Relaxed surfaces of Nb4O5 (Cmmm)

Miller indices refer to the conventional cell with roughly a = 4.2 Å, b = 12.6 Å, c = 4.2 Å. A slab's termination, or an adsorbate's site, needn't be the most stable one. Unless it was free, the lattice is the bulk crystal's, which may come from another functional.

A (010) slab (8 Nb and 10 O atoms), relaxed in r2SCAN+rVV10:
18
Lattice="4.1038 0 0 0 4.2116 0 0 0 25.3772" pbc="T T F"
O 0 0 7.434
O 2.052 2.106 7.407
Nb 0 2.106 7.521
Nb 0 0 9.477
O 2.052 0 9.536
Nb 2.052 2.106 9.489
O 0 0 11.616
Nb 0 2.106 11.574
O 2.052 2.106 11.567
Nb 0 0 13.803
O 2.052 0 13.811
O 0 2.106 13.761
O 2.052 2.106 15.841
Nb 2.052 0 15.888
Nb 0 2.106 15.9
Nb 0 0 17.856
O 0 2.106 17.943
O 2.052 0 17.97

A (311) slab (32 Nb and 40 O atoms), relaxed in r2SCAN+rVV10 with the first 27 atoms held:
72
Lattice="7.8636 0 0 0.3106 10.5954 0 0 0 25.138" pbc="T T F"
Nb 6.793 1.621 10.693
Nb 3.016 6.919 10.693
O 5.117 0.427 10.907
O 1.304 5.698 10.912
Nb 7.37 4.417 11.142
O 1.945 8.539 11.353
Nb 4.073 2.067 11.565
O 2.276 0.786 11.795
O 6.327 6.057 11.799
Nb 4.651 4.863 12.014
Nb 0.875 10.16 12.014
O 2.976 3.668 12.229
O 7.026 8.94 12.233
Nb 5.229 7.659 12.463
O 7.357 1.186 12.675
Nb 1.932 5.308 12.886
O 0.135 4.027 13.116
O 4.185 9.299 13.121
Nb 6.286 2.807 13.335
Nb 2.509 8.104 13.335
O 0.834 6.91 13.55
O 4.573 1.586 13.554
Nb 2.776 0.305 13.785
O 5.215 4.428 13.996
Nb 7.654 8.55 14.207
O 1.732 1.945 14.442
O 5.856 7.269 14.437
O 4.454 7.337 7.428
O 0.786 9.463 7.41
O 1.153 1.574 7.716
Nb 2.478 2.976 7.964
Nb 7.328 0.423 8.098
O 1.6 4.629 8.086
Nb 3.329 5.945 8.169
O 5.922 9.94 8.249
O 6.264 2.086 8.685
Nb 4.327 8.788 8.68
O 6.826 4.908 9.139
Nb 0.69 6.142 9.114
Nb 1.378 8.956 9.14
O 3.091 10.219 9.099
Nb 5.292 3.687 9.321
O 7.537 7.784 9.525
O 3.454 2.49 9.579
Nb 1.618 1.194 9.806
O 4.094 5.317 9.968
Nb 6.573 9.456 10.224
O 0.606 2.83 10.527
O 4.757 8.168 10.511
Nb 0.073 0.738 14.668
Nb 4.112 6.033 14.722
O 6.565 10.144 14.829
O 2.36 4.801 14.881
Nb 0.586 3.474 15.181
O 3.1 7.674 15.383
Nb 5.249 1.194 15.575
O 3.73 10.515 15.803
Nb 5.694 4.055 15.925
O 7.432 5.146 16.005
Nb 1.941 9.249 15.993
O 0.336 8.078 16.194
Nb 6.433 6.85 16.261
O 4.125 2.731 16.363
O 0.654 0.273 16.667
Nb 3.003 4.334 16.733
O 1.27 3.098 17.134
Nb 7.577 1.831 17.222
Nb 3.843 7.128 17.228
O 5.578 8.417 17.303
Nb 4.738 10.102 17.435
O 5.789 0.936 17.703
O 2.805 5.713 18.054

A (110) slab (12 Nb and 15 O atoms), relaxed in r2SCAN+rVV10 with the first 9 atoms held:
27
Lattice="4.1038 0 0 0 6.7078 0 0 0 26.09" pbc="T T F"
O 0 4.039 11.389
Nb 0 6.047 12.052
O 2.052 6.047 12.052
O 0 1.346 12.716
O 2.052 3.421 13.402
Nb 0 3.453 13.413
Nb 2.052 5.386 14.052
Nb 0 0.61 14.691
O 2.052 0.642 14.701
O 0 5.599 7.561
O 2.052 0.812 8.101
Nb 0 0.833 8.214
O 0 2.771 8.789
Nb 0 4.762 9.185
O 2.052 4.782 9.4
Nb 2.052 0.072 10
Nb 0 1.988 10.705
O 2.052 1.981 10.795
O 0 2.684 15.465
Nb 0 4.681 16.128
O 2.052 4.718 16.076
O 0 0.054 16.739
Nb 0 2.189 17.492
O 2.052 2.11 17.745
Nb 2.052 4.136 18.016
Nb 0 6.068 18.568
O 2.052 5.93 19.037

A (201) slab (24 Nb and 30 O atoms), relaxed in r2SCAN+rVV10 with the first 18 atoms held:
54
Lattice="7.8636 0 0 -2.4523 7.4714 0 0 0 25.0846" pbc="T T F"
O 3.404 1.096 11.137
Nb 1.692 2.336 11.137
O -0.021 3.576 11.137
Nb 6.046 4.878 11.137
Nb 2.749 7.266 11.137
O 0.621 0.857 12.074
O 5.002 3.38 12.074
Nb 3.327 4.593 12.074
O 1.651 5.807 12.074
O 5.701 0.619 13.011
Nb 3.904 1.921 13.011
Nb 0.607 4.308 13.011
O -1.19 5.61 13.011
Nb 4.961 6.85 13.011
O 2.86 0.422 13.947
Nb 1.185 1.636 13.947
O -0.491 2.849 13.947
O 3.89 5.372 13.947
O 6.888 2.043 7.149
O -0.207 7.182 7.149
Nb 0.511 0.706 7.465
Nb 5.2 2.946 7.687
Nb 1.177 5.859 7.687
O 3.878 1.743 8.236
O 0.447 4.228 8.236
O 4.902 6.768 8.291
Nb 2.251 3.108 8.35
Nb 2.715 0.335 9.244
Nb -0.529 2.684 9.244
O 5.574 4.09 9.235
Nb 3.865 5.336 9.24
O 2.148 6.571 9.235
Nb 0.05 0.069 10.17
O 6.243 1.281 10.236
O 2.767 3.821 10.174
O -0.73 6.331 10.236
O 4.583 2.668 14.828
O 1.106 5.186 14.828
Nb 6.371 1.349 14.889
Nb 2.834 3.913 14.939
Nb -0.706 6.474 14.889
O 1.755 2.423 15.847
O 6.199 4.949 15.905
O 2.769 7.433 15.905
Nb 4.472 6.174 15.981
Nb 5.28 3.363 16.562
Nb 1.549 6.066 16.562
Nb 0.65 0.897 16.82
O 6.94 2.207 16.768
O -0.068 7.282 16.768
Nb 2.454 3.388 17.54
O 5.03 6.945 17.647
O 4.229 2.953 18.133
O 1.486 4.939 18.133

A (221) slab (24 Nb and 30 O atoms), relaxed in r2SCAN+rVV10 with the first 20 atoms held:
54
Lattice="6.7078 0 0 -1.3222 9.1299 0 0 0 25.2495" pbc="T T F"
Nb 6.047 0.876 10.67
O 3.421 3.312 10.985
Nb 0.61 5.721 11.244
O 1.346 1.166 11.267
Nb 5.386 3.596 11.569
O 4.724 8.161 11.569
Nb 3.453 1.471 11.893
O 2.717 6.026 11.871
O 0.642 3.88 12.153
Nb 4.724 6.316 12.467
O 2.099 8.752 12.782
Nb 0.61 2.031 13.042
O 0.024 6.607 13.064
O 4.724 4.472 13.366
Nb 4.063 9.037 13.366
O 2.717 2.336 13.668
Nb 2.131 6.912 13.69
O 0.642 0.191 13.95
Nb 4.724 2.627 14.265
O 2.099 5.063 14.58
O 5.532 0.68 7.059
O 1.487 8.703 7.876
Nb 0.045 1.761 8.097
Nb 2.252 3.875 8.079
O 4.147 4.337 8.13
O -0.649 6.4 8.055
Nb 3.313 8.754 8.387
O 2.082 2.1 8.571
Nb 6.035 4.633 8.759
O 3.467 6.955 9.066
Nb 1.915 0.254 9.491
O 1.352 4.872 9.483
O 6.044 2.722 9.736
Nb 5.485 7.229 9.722
O 4.046 0.554 10.064
Nb 3.474 5.145 10.107
O 0.67 7.573 10.399
Nb -0.737 7.481 14.829
O 0.058 2.927 14.889
O 4.729 0.749 15.195
Nb 4.048 5.334 15.204
Nb 2.142 3.267 15.503
O 1.376 7.69 15.495
O -0.68 5.645 15.792
Nb 3.386 8.013 16.079
O 1.957 1.396 16.444
Nb 5.988 3.833 16.569
O 5.267 8.256 16.813
Nb 3.996 1.684 16.856
Nb 0.446 8.727 16.868
O 3.354 6.204 17.021
O 1.226 4 17.322
Nb 3.145 4.392 17.665
O 4.758 3.136 18.105

A (331) slab (36 Nb and 45 O atoms), relaxed in r2SCAN+rVV10 with the first 32 atoms held:
81
Lattice="6.7078 0 0 -1.3222 12.9446 0 0 0 26.1869" pbc="T T F"
O 4.039 0.413 11.196
O 6.047 2.569 11.193
O 1.346 4.726 11.191
O 3.421 6.889 11.209
O 0.642 11.194 11.177
Nb 6.047 0.618 11.827
Nb 5.386 7.09 11.827
Nb 0.61 9.239 11.801
Nb 3.453 4.941 11.853
O 0.642 7.291 12.445
O 1.346 0.823 12.458
O 3.421 2.986 12.477
O 2.717 9.454 12.463
O 4.724 11.611 12.461
Nb 3.453 1.038 13.121
Nb 5.386 3.187 13.095
Nb 0.61 5.336 13.069
Nb 4.724 9.659 13.095
O 0.642 3.387 13.712
O 2.717 5.551 13.731
O 4.724 7.708 13.729
O 0.024 9.864 13.726
O 2.099 12.028 13.745
Nb 0.61 1.433 14.336
Nb 4.724 5.756 14.362
Nb 2.131 10.079 14.389
Nb 4.063 12.228 14.362
O 2.717 1.648 14.999
O 4.724 3.804 14.996
O 0.024 5.961 14.994
O 2.099 8.125 15.012
O -0.68 12.429 14.98
O 5.298 4.898 7.011
O 0.707 1.267 7.449
O 4.236 12.1 7.56
Nb 0.025 5.64 8.086
Nb -0.513 12.362 8.122
Nb 4.586 3.573 8.214
Nb 2.252 7.781 8.396
O 4.73 1.691 8.523
O 2.112 5.96 8.625
O 4.14 8.303 8.557
O -0.576 10.362 8.65
O 1.423 12.499 8.72
Nb 0.056 1.92 9.112
Nb 3.437 12.612 9.129
Nb -0.671 8.487 9.238
Nb 1.923 4.045 9.371
O 1.975 2.141 9.893
O -0.651 6.466 9.855
O 1.358 8.627 9.928
O 3.422 10.762 9.938
O 4.035 4.306 9.967
Nb 1.954 0.18 10.522
Nb 6.067 4.497 10.521
Nb 5.43 10.989 10.52
Nb 3.471 8.844 10.591
Nb -0.731 10.468 15.605
Nb 4.698 1.832 15.691
Nb 2.082 6.229 15.735
Nb 4.043 8.299 15.668
O 0.038 2.075 16.228
O -0.706 8.529 16.33
O 1.373 10.666 16.273
O 3.364 12.841 16.336
O 2.097 4.268 16.44
Nb 4.103 4.402 16.801
Nb 2.154 2.329 16.855
Nb 3.394 10.877 16.907
Nb 5.894 6.657 17.143
O 3.277 8.979 17.518
O 1.936 0.401 17.58
O 1.273 6.753 17.557
O 5.28 10.991 17.64
O 5.904 4.667 17.823
Nb 0.451 11.527 17.791
Nb 6.087 2.73 17.982
Nb 3.225 7.147 18.046
Nb 4.025 0.714 18.144
O 5.063 7.096 18.797
O 5.462 1.409 19.242

A (223) slab (40 Nb and 50 O atoms), relaxed in r2SCAN+rVV10 with the first 36 atoms held:
90
Lattice="6.7078 0 0 2.7412 14.5353 0 0 0 26.6402" pbc="T T F"
Nb 3.453 2.773 11.184
O 8.103 10.02 11.17
O 4.705 13.913 11.347
Nb 3.402 10.568 11.545
O 2.099 7.223 11.743
Nb 7.318 3.828 11.906
O 5.41 11.116 11.92
O 6.047 0.491 12.11
Nb 4.063 7.759 12.11
O 2.717 4.403 12.299
Nb 7.516 11.691 12.313
O 6.028 8.295 12.476
Nb 4.724 4.95 12.674
O 3.421 1.606 12.872
O 6.732 5.498 13.049
Nb 4.674 12.745 13.035
Nb 5.386 2.142 13.239
O 3.402 9.409 13.239
Nb 2.131 6.073 13.442
O 6.781 13.32 13.428
O 0.642 2.678 13.605
Nb 8.788 13.868 13.803
O 7.485 10.523 14.001
Nb 5.996 7.128 14.164
O 4.087 14.416 14.178
O 4.724 3.792 14.368
Nb 2.741 11.059 14.368
Nb 3.453 0.456 14.571
O 8.103 7.703 14.557
O 4.705 11.595 14.734
Nb 3.402 8.251 14.932
O 2.099 4.906 15.13
Nb 0.61 1.51 15.293
O 5.41 8.798 15.307
Nb 4.063 5.442 15.497
O 8.788 12.709 15.497
O 4.748 8.586 7.632
O 7.984 12.991 7.552
O 4.872 13.998 7.621
Nb 6.017 12.351 7.962
Nb 3.202 12.991 8.229
O 2.175 9.574 8.452
Nb 4.007 10.1 8.568
O 5.996 2.938 8.784
O 2.861 6.825 8.756
Nb 7.714 6.281 8.988
Nb 4.766 7.411 9.16
O 5.939 10.834 9.161
Nb 7.444 14.037 9.227
Nb 1.894 0.338 9.57
O 3.401 3.962 9.577
Nb 5.239 4.422 9.748
O 6.771 7.881 9.652
O 3.257 11.73 9.822
O 3.984 1.198 9.955
Nb 2.154 8.422 10.069
Nb 6.112 1.797 10.347
O 7.352 5.059 10.296
O 1.395 2.186 10.687
O 7.479 12.835 10.726
Nb 5.948 9.473 10.782
O 4.729 6.153 10.942
Nb 2.777 13.4 10.989
O 2.709 2.076 15.738
Nb 7.571 9.406 15.659
O 6.007 5.978 15.828
Nb 4.716 2.569 16.061
O 6.144 13.791 16.221
O 6.796 3.196 16.419
Nb 4.681 10.419 16.406
O 3.386 7.067 16.668
Nb 8.266 14.411 16.683
Nb 2.173 3.833 16.805
O 0.642 0.372 16.943
O 6.787 10.985 16.868
Nb 8.812 11.548 17.145
O 7.441 8.297 17.389
Nb 5.973 4.788 17.528
Nb 5.822 12.555 17.546
O 4.767 1.325 17.827
O 1.302 5.509 17.818
Nb 2.919 8.7 17.797
O 3.934 11.992 17.793
O 4.636 9.317 18.175
Nb 3.346 5.843 18.299
Nb 7.071 7.01 18.627
Nb 4.479 2.938 18.854
O 5.217 6.331 18.908
O 2.82 3.89 18.961
O 6.146 3.664 19.242

A (312) slab (36 Nb and 45 O atoms), relaxed in r2SCAN+rVV10 with the first 31 atoms held:
81
Lattice="7.8636 0 0 0.8172 12.1313 0 0 0 25.168" pbc="T T F"
Nb 2.199 3.433 10.667
O 3.874 2.234 10.855
Nb 8.188 8.319 10.852
O 2.121 7.033 11.053
Nb 3.833 5.808 11.244
O 8.174 11.874 11.244
O 5.546 4.583 11.436
Nb 7.343 3.297 11.637
O 3.793 9.382 11.634
Nb 5.468 8.183 11.821
Nb 2.776 0.938 12.006
O 7.144 6.984 12.009
O 5.391 11.783 12.207
O 2.763 4.492 12.398
Nb 7.103 10.558 12.398
O 0.952 9.332 12.59
O 6.245 2 12.788
Nb 2.749 8.046 12.791
Nb 0.057 0.801 12.975
Nb 6.046 5.687 13.159
O 2.55 11.733 13.162
O 7.843 4.401 13.36
Nb 1.692 3.176 13.552
O 6.032 9.242 13.552
O 3.404 1.951 13.744
Nb 5.201 0.665 13.945
O 1.651 6.75 13.942
Nb 3.327 5.551 14.129
O 5.002 4.352 14.316
Nb 1.452 10.437 14.313
O 3.249 9.151 14.514
O 1.152 4.895 7.369
O 4.393 2.643 7.704
Nb 7.324 5.877 7.746
O 7.148 9.805 7.822
Nb 2.635 3.63 7.896
O 2.7 7.145 8.08
Nb 4.296 6.222 8.414
Nb 5.749 1.404 8.461
O 6.041 4.8 8.494
O 4.454 9.689 8.568
O 1.622 2.371 8.931
Nb 6.086 8.53 8.874
Nb 2.783 10.599 8.919
O 7.757 7.227 9.105
Nb 1.652 5.887 9.322
Nb 7.64 10.81 9.348
O 5.859 12.046 9.316
Nb 4.861 3.566 9.688
O 1.478 9.569 9.743
O 6.731 2.32 9.875
Nb 0.568 1.073 10.083
O 4.94 7.146 10.072
O 3.111 11.998 10.249
O 0.512 4.622 10.523
Nb 4.893 10.646 10.511
O 0.577 1.843 14.706
Nb 5.009 7.982 14.764
O 6.722 6.669 14.859
Nb 0.682 5.4 15.108
O 4.911 11.558 15.149
Nb 6.607 10.323 15.406
Nb 3.878 3.103 15.483
O 8.348 9.104 15.555
O 5.657 1.764 15.703
Nb 7.362 0.418 15.945
O 3.932 6.64 15.905
O 2.04 11.508 16.05
Nb 3.701 10.34 16.05
O 7.343 4.199 16.333
Nb 1.188 2.767 16.367
Nb 7.392 7.658 16.441
O 2.806 1.929 16.77
O 1.185 6.482 16.901
Nb 2.866 5.408 16.971
O 7.142 11.31 16.986
Nb 6.032 3.122 17.058
O 4.371 4.124 17.435
Nb 4.658 7.908 17.442
O 3.691 9.536 17.802
O 6.41 7.472 18.104
